Relaxed structures: R-3c InF3(01-12) on R-3 CaPdF6(01-12)

1 cell of InF3(01-12) on 1 of CaPdF6(01-12), with [2-1-10] along [2-1-10]; the film is strained by −0.5% and −0.7% in the plane and +0.1% along its normal. The learned potential PET-MAD placed the film on the substrate, for up to three pairs of terminations. DFT then relaxed up to 6 Å on each side of the interface, with the rest of the substrate held and the rest of the film rigid, and the same atoms of each slab alone.

The interface (5 Ca, 60 F, 10 In and 5 Pd atoms), relaxed in r2SCAN+rVV10:
80
Lattice="5.058 0 0 0 5.7043 0 0 0 51.2" pbc="T T F"
F 3.435 5.679 6.805
F 1.038 0.579 7.822
F 1.858 3.657 7.797
Pd 2.579 5.327 8.438
Ca 0.094 2.443 8.565
F 4.114 4.363 9.049
F 3.281 1.287 9.082
F 1.732 4.961 10.153
F 0.887 2.137 10.595
F 4.367 0.155 11.64
F 3.529 2.762 11.591
Pd 0 1.829 12.263
Ca 2.529 4.681 12.263
F 1.544 0.909 12.923
F 0.689 3.507 12.875
F 4.203 1.52 13.947
F 3.384 4.38 14.341
F 1.84 2.394 15.413
F 0.985 4.991 15.366
Ca 0 1.219 16.026
Pd 2.529 4.071 16.026
F 3.218 0.045 16.638
F 4.073 3.152 16.686
F 1.674 3.762 17.71
F 0.855 0.919 18.104
F 3.514 1.529 19.129
F 4.369 4.636 19.176
Pd 5.055 0.607 19.782
Ca 2.531 3.458 19.8
F 0.691 2.279 20.397
F 1.528 5.383 20.453
F 4.191 0.296 21.452
F 3.389 3.153 21.9
F 1.04 3.736 22.946
F 1.91 1.172 22.982
Ca 0.053 5.694 23.51
Pd 2.596 2.842 23.603
F 4.155 1.932 24.21
F 3.291 4.516 24.19
F 1.78 2.533 25.337
F 0.818 5.399 25.511
F 3.398 0.448 26.751
F 4.232 3.302 26.761
In 2.57 2.237 27.329
In 0.038 5.104 27.353
F 0.877 1.22 27.925
F 1.708 4.006 27.931
F 3.339 1.949 29.242
F 4.315 4.814 29.249
F 1.709 5.572 30.543
F 0.886 2.719 30.554
In 2.564 1.659 31.145
In 0.036 4.511 31.151
F 4.233 0.591 31.753
F 3.425 3.442 31.755
F 1.756 1.349 33.035
F 0.847 4.204 33.035
F 4.23 2.115 34.312
F 3.429 4.969 34.31
In 2.565 1.041 34.929
In 0.035 3.894 34.928
F 1.704 2.822 35.541
F 0.896 5.674 35.542
F 3.376 0.731 36.822
F 4.285 3.58 36.822
F 0.9 1.496 38.097
F 1.701 4.347 38.099
In 2.564 0.421 38.715
In 0.036 3.272 38.717
F 3.418 2.205 39.331
F 4.221 5.054 39.325
F 1.671 0.155 40.553
F 0.742 2.989 40.681
F 3.46 3.853 41.898
F 4.269 0.854 41.983
In 2.526 5.583 42.397
In 0.028 2.711 42.646
F 1.754 1.609 43.118
F 1.017 4.5 43.211
F 4.186 2.564 44.369

The strained slab of R-3c InF3(01-12) alone (30 F and 10 In atoms), relaxed in r2SCAN+rVV10:
40
Lattice="5.058 0 0 0 5.7043 0 0 0 32" pbc="T T F"
F 0.998 0.947 6.861
F 3.431 0.485 7.386
F 3.977 3.383 7.582
In 2.348 2.06 8.131
In 5.027 5.224 8.145
F 1.53 3.928 8.208
F 0.95 0.994 9.295
F 3.317 1.951 9.979
F 4.282 4.753 10.024
F 0.908 2.75 11.314
F 1.783 5.492 11.447
In 2.558 1.653 11.912
In 0.026 4.515 11.936
F 4.231 0.588 12.53
F 3.423 3.44 12.531
F 1.755 1.346 13.811
F 0.845 4.201 13.812
F 4.228 2.113 15.089
F 3.428 4.966 15.086
In 2.563 1.038 15.706
In 0.034 3.892 15.705
F 1.702 2.82 16.317
F 0.894 5.672 16.319
F 3.374 0.729 17.599
F 4.284 3.578 17.599
F 0.899 1.494 18.874
F 1.699 4.345 18.876
In 2.562 0.419 19.492
In 0.034 3.27 19.494
F 3.416 2.203 20.108
F 4.219 5.052 20.102
F 1.669 0.152 21.33
F 0.74 2.987 21.458
F 3.458 3.851 22.675
F 4.268 0.852 22.76
In 2.524 5.581 23.174
In 0.026 2.708 23.423
F 1.752 1.606 23.895
F 1.016 4.497 23.988
F 4.184 2.562 25.146
